Relaxed surfaces of Li2GaRhTi2O8 (Cmc21)

Miller indices refer to the conventional cell with roughly a = 5.9 Å, b = 10.2 Å, c = 9.6 Å. A slab's termination, or an adsorbate's site, needn't be the most stable one. Unless it was free, the lattice is the bulk crystal's, which may come from another functional.

A (110) slab with NH3 added as an adsorbate (8 Ga, 3 H, 16 Li, 1 N, 64 O, 8 Rh and 16 Ti atoms), relaxed in r2SCAN with the first 34 atoms held:
116
Lattice="5.7628 9.578 0 -5.7628 9.578 0 0 0 24.9517" pbc="T T F"
O -4.596 10.808 6.094
O 1.166 10.805 6.095
O -1.893 11.468 6.406
O 3.869 11.465 6.405
Ti -0.114 2.117 6.913
Ti -0.112 11.698 6.913
O -3.007 8.367 7.042
O 2.754 8.363 7.04
Ga -3.116 10.189 7.007
Ga 2.646 10.185 7.007
O -0.614 3.976 7.075
O -0.324 8.348 7.109
O -0.614 13.558 7.074
O -0.325 17.937 7.115
Rh -2.45 13.497 7.187
Rh 3.313 13.493 7.185
Li 1.252 7.383 7.601
Li 1.25 16.974 7.607
Ti -1.598 7.471 7.845
Ti 4.165 7.474 7.847
O 1.712 3.307 7.942
O 1.71 12.885 7.942
O -2.684 5.653 8.32
O 3.077 5.656 8.321
O -0.061 1.523 8.627
Li 0.323 4.583 8.569
O -0.039 6.316 8.627
O -0.061 11.1 8.627
Li 0.325 14.163 8.567
O -0.041 15.897 8.624
Li 0.045 9.308 8.718
Li 0.04 18.889 8.728
O -3.041 10.599 8.873
O 2.721 10.597 8.872
O -1.472 8.23 9.585
O 4.301 8.211 9.603
Ti -4.317 11.948 9.567
Ti 1.457 11.955 9.581
O -4.382 8.28 9.661
O 1.391 8.294 9.654
Li -1.363 11.83 9.794
Li 4.407 11.807 9.792
Ga -2.671 5.22 10.164
Ga 3.064 5.219 10.152
Ti 0.132 7.116 10.216
O 0.187 13.105 10.248
Ti 0.132 16.684 10.227
O 0.189 3.495 10.29
O -2.829 12.927 10.417
O 2.954 12.944 10.37
Rh -2.921 9.349 10.491
Rh 2.854 9.362 10.477
O -1.22 5.823 11.138
O 1.522 5.928 11.121
O 1.572 15.518 11.148
O -1.252 15.378 11.169
O -1.53 10.625 11.312
O 4.301 10.605 11.296
O 1.515 10.734 11.26
O -4.263 10.695 11.379
Rh 0.265 14.162 11.944
Rh 0.213 4.587 11.963
O 0.044 8.185 12.032
O 0.105 17.679 12.096
O -2.902 8.296 12.193
O 2.822 8.331 12.181
Ga -0.011 10.029 12.173
Ti -2.873 11.847 12.238
Ti 2.988 11.918 12.234
Ga -0.072 0.351 12.319
Li -1.383 7.03 12.631
Li -1.47 16.706 12.57
O -1.161 12.946 12.711
O 1.731 3.549 12.761
O 1.735 13.109 12.8
O -1.188 3.371 12.885
Ti -4.108 7.193 12.973
Ti 1.513 7.324 13.01
Li -2.48 14.291 13.047
O 0.282 5.869 13.582
O 0.386 15.336 13.626
O 3.004 6.322 13.692
Li -2.609 4.477 13.806
O 3.064 11.023 13.758
O -2.606 6.295 13.853
O -0.071 10.652 13.928
Li 2.974 9.271 13.957
O -2.635 11.3 14.011
O -0.171 0.656 14.179
Li -3.032 9.514 14.333
Ti -1.024 12.385 14.441
O 1.268 8.43 14.478
Ti -1.03 2.508 14.598
O -4.317 8.098 14.624
Li -3.745 12.664 14.703
Li 1.859 12.079 14.806
O -2.158 13.764 15.081
O 0.387 3.457 15.332
O 3.709 8.191 15.256
Ga 0.351 5.28 15.387
Rh -0.102 9.27 15.425
O 3.457 12.903 15.393
Rh -0.278 17.984 15.369
Ti 3.39 6.081 15.457
O 0.362 13.022 15.455
Ga 0.578 14.856 15.472
Ti -2.494 6.837 15.611
O -1.88 8.723 15.669
O -1.025 6.077 16.233
O -0.67 16.023 16.208
O 1.823 5.991 16.296
O 1.984 15.509 16.412
H 1.052 7.522 16.946
N 0.354 8.251 17.159
H -0.457 7.755 17.519
H 0.718 8.876 17.869

A (110) slab (8 Ga, 16 Li, 64 O, 8 Rh and 16 Ti atoms), relaxed in r2SCAN with the first 34 atoms held:
112
Lattice="5.7628 9.578 0 -5.7628 9.578 0 0 0 24.9517" pbc="T T F"
O -4.596 10.808 6.094
O 1.166 10.805 6.095
O -1.893 11.468 6.406
O 3.869 11.465 6.405
Ti -0.114 2.117 6.913
Ti -0.112 11.698 6.913
O -3.007 8.367 7.042
O 2.754 8.363 7.04
Ga -3.116 10.189 7.007
Ga 2.646 10.185 7.007
O -0.614 3.976 7.075
O -0.324 8.348 7.109
O -0.614 13.558 7.074
O -0.325 17.937 7.115
Rh -2.45 13.497 7.187
Rh 3.313 13.493 7.185
Li 1.252 7.383 7.601
Li 1.25 16.974 7.607
Ti -1.598 7.471 7.845
Ti 4.165 7.474 7.847
O 1.712 3.307 7.942
O 1.71 12.885 7.942
O -2.684 5.653 8.32
O 3.077 5.656 8.321
O -0.061 1.523 8.627
Li 0.323 4.583 8.569
O -0.039 6.316 8.627
O -0.061 11.1 8.627
Li 0.325 14.163 8.567
O -0.041 15.897 8.624
Li 0.045 9.308 8.718
Li 0.04 18.889 8.728
O -3.041 10.599 8.873
O 2.721 10.597 8.872
O -1.469 8.24 9.577
O 4.304 8.216 9.603
O 1.402 8.291 9.641
Ti -4.306 11.95 9.573
Ti 1.461 11.946 9.594
O -4.38 8.279 9.656
Li -1.353 11.808 9.827
Li 4.414 11.811 9.802
Ga -2.669 5.21 10.162
Ga 3.08 5.208 10.151
Ti 0.117 7.139 10.203
O 0.181 13.09 10.247
Ti 0.118 16.694 10.218
O 0.19 3.488 10.284
O -2.82 12.924 10.425
O 2.95 12.937 10.383
Rh -2.916 9.346 10.485
Rh 2.855 9.367 10.48
O -1.221 5.824 11.127
O 1.527 5.935 11.113
O 1.554 15.504 11.148
O -1.241 15.369 11.178
O 4.307 10.609 11.308
O 1.51 10.725 11.305
O -1.533 10.609 11.367
O -4.248 10.697 11.393
Rh 0.211 4.589 11.953
O 0.071 8.197 11.996
Rh 0.268 14.132 11.954
O -2.896 8.225 12.107
O 0.117 17.698 12.101
O 2.88 8.312 12.16
Ga -0.063 0.376 12.335
Ga -0.026 10.029 12.283
Ti -2.87 11.854 12.281
Ti 2.991 11.893 12.266
Li -1.341 7.035 12.64
Li -1.425 16.696 12.607
O 1.744 3.585 12.765
O -1.115 12.884 12.756
O 1.732 13.079 12.809
O -1.192 3.391 12.891
Ti -4.103 7.173 12.894
Ti 1.565 7.238 12.875
Li -2.369 14.281 13.097
O 0.254 5.88 13.526
O 0.393 15.317 13.62
O 3.01 6.315 13.7
Li -2.672 4.483 13.824
O -2.612 6.311 13.833
O 3.132 11.002 13.797
Li 2.845 9.251 13.983
O -0.072 10.583 14.095
O -2.688 11.362 14.057
O -0.023 0.717 14.203
O 1.176 8.282 14.374
Ti -1.006 12.328 14.501
Ti -1.008 2.593 14.622
O -4.352 8.044 14.611
Li -3.643 9.863 14.615
Li -3.765 12.847 14.724
Li 1.868 11.974 14.918
O -2.103 13.787 15.102
O 3.666 8.205 15.294
Rh -0.349 8.812 15.264
O 0.322 3.672 15.352
Ga 0.332 5.518 15.38
O 3.441 12.937 15.396
Rh -0.311 17.954 15.358
Ti 3.389 6.092 15.486
Ti -2.634 7.04 15.5
O -2.172 8.965 15.507
O 0.388 13.016 15.477
Ga 0.597 14.845 15.466
O -0.827 6.845 15.992
O -0.629 16.043 16.198
O 1.849 5.989 16.318
O 2.074 15.498 16.352
